Relaxed structures: V3CrSnTe8

One point defect at a time was put into V3CrSnTe8: Te vacancy (next to 1 Sn and 3 V); Te vacancy (next to 1 Cr, 1 Sn and 2 V). The perfect cell has 26 atoms. Its lattice was held, and the atoms relaxed.

V3CrSnTe8 (R3m), spin-polarized, relaxed in r2SCAN:
{"group": "R3m", "cell": {"a": 7.981, "c": 20.26}, "sites": [["Cr", "3a", 0, 0, 0.9992], ["Sn", "3a", 0, 0, 0.629], ["Te", "3a", 0, 0, 0.2529], ["Te", "3a", 0, 0, 0.7697], ["Te", "9b", 0.0142, 0.5071, 0.7439], ["Te", "9b", 0.1838, 0.3676, 0.572], ["V", "9b", 0.1931, 0.3862, 0.8286]]}

V3CrSnTe8 (R3m), spin-polarized, relaxed in PBEsol:
{"group": "R3m", "cell": {"a": 7.802, "c": 19.758}, "sites": [["Cr", "3a", 0, 0, 0.9969], ["Sn", "3a", 0, 0, 0.371], ["Te", "3a", 0, 0, 0.2292], ["Te", "3a", 0, 0, 0.7465], ["Te", "9b", 0.0417, 0.5208, 0.7615], ["Te", "9b", 0.1672, 0.3344, 0.5893], ["V", "9b", 0.0519, 0.5259, 0.5066]]}

A neutral Te vacancy (next to 1 Sn and 3 V) in V3CrSnTe8 (R3m), 26-atom cell, spin-polarized, relaxed in r2SCAN:
{"group": "R3m", "cell": {"a": 7.981, "c": 40.52}, "sites": [["Cr", "3a", 0, 0, 0.5], ["Cr", "3a", 0, 0, 0.997], ["Sn", "3a", 0, 0, 0.3229], ["Sn", "3a", 0, 0, 0.8115], ["Te", "3a", 0, 0, 0.1296], ["Te", "3a", 0, 0, 0.6253], ["Te", "3a", 0, 0, 0.8831], ["Te", "9b", 0.025, 0.5125, 0.6186], ["Te", "9b", 0.0423, 0.5212, 0.1171], ["Te", "9b", 0.1726, 0.3453, 0.2052], ["Te", "9b", 0.1771, 0.3542, 0.7056], ["V", "9b", 0.0499, 0.5249, 0.2469], ["V", "9b", 0.065, 0.5325, 0.7498]]}

A neutral Te vacancy (next to 1 Sn and 3 V) in V3CrSnTe8 (R3m), 26-atom cell, spin-polarized, relaxed in PBEsol (doubtful: this method may have relaxed the cell to another structure than the given one):
{"group": "R3m", "cell": {"a": 7.802, "c": 39.515}, "sites": [["Cr", "3a", 0, 0, 0.5014], ["Cr", "3a", 0, 0, 0.9996], ["Sn", "3a", 0, 0, 0.1892], ["Sn", "3a", 0, 0, 0.6708], ["Te", "3a", 0, 0, 0.1147], ["Te", "3a", 0, 0, 0.3729], ["Te", "3a", 0, 0, 0.8675], ["Te", "9b", 0.0085, 0.5043, 0.1282], ["Te", "9b", 0.1682, 0.3364, 0.9627], ["Te", "9b", 0.1807, 0.3614, 0.7121], ["Te", "9b", 0.1906, 0.3811, 0.2192], ["V", "9b", 0.1914, 0.3829, 0.0857], ["V", "9b", 0.2215, 0.443, 0.587]]}

A neutral Te vacancy (next to 1 Cr, 1 Sn and 2 V) in V3CrSnTe8 (R3m), 26-atom cell, spin-polarized, relaxed in r2SCAN:
25
Lattice="-3.9906 -6.9119 0 3.9906 -6.9119 0 0 4.6079 13.5068" pbc="T T T"
Cr -3.913 -6.957 0.044
Te -0.054 -11.614 1.534
Te 2.05 -7.97 1.534
Te -2.05 -8.032 1.626
Te -0.052 -4.578 2.002
V -2.339 -5.921 3.264
V 2.263 -5.915 3.27
V -0.032 -1.926 3.264
Te -0.048 -6.647 4.838
Te -1.867 -3.53 4.847
Te 1.742 -3.547 4.838
Te -0.038 0.022 5.103
Sn -0.076 -9.172 6.053
Cr -0.035 -4.587 6.728
Te 1.936 -5.726 8.235
Te -1.924 -5.697 8.38
Te -0.019 -2.397 8.38
Te -0.048 -9.188 8.928
V 0.096 -6.524 9.961
V 1.707 -3.733 9.961
V -1.713 -3.619 10.126
Te -2.205 -1.214 11.654
Te -0.051 2.516 11.654
Te 0.028 -4.624 11.863
Sn 0.405 -0.234 12.574

A neutral Te vacancy (next to 1 Cr, 1 Sn and 2 V) in V3CrSnTe8 (R3m), 26-atom cell, spin-polarized, relaxed in PBEsol:
25
Lattice="-3.9008 -6.7563 0 3.9008 -6.7563 0 0 4.5042 13.1717" pbc="T T T"
Cr -3.787 -6.822 0.194
Te 0.005 -11.258 1.519
Te 1.951 -7.888 1.519
Te -1.867 -7.931 1.605
Te 0.01 -4.51 1.869
V -2.233 -5.806 3.145
V 2.255 -5.806 3.114
V 0.011 -1.919 3.145
Te 0.004 -6.467 4.7
Te -1.714 -3.515 4.686
Te 1.702 -3.527 4.7
Te -0.002 0.001 4.975
Sn -0.018 -8.998 5.922
Cr -0.029 -4.487 6.629
Te 1.943 -5.626 8.079
Te -2.002 -5.552 8.157
Te -0.093 -2.247 8.157
Te -0.142 -8.926 8.8
V 0.013 -6.332 9.684
V 1.589 -3.601 9.684
V -1.757 -3.49 9.856
Te -2.242 -1.159 11.401
Te -0.117 2.521 11.401
Te -0.046 -4.478 11.598
Sn 0.47 -0.271 12.134
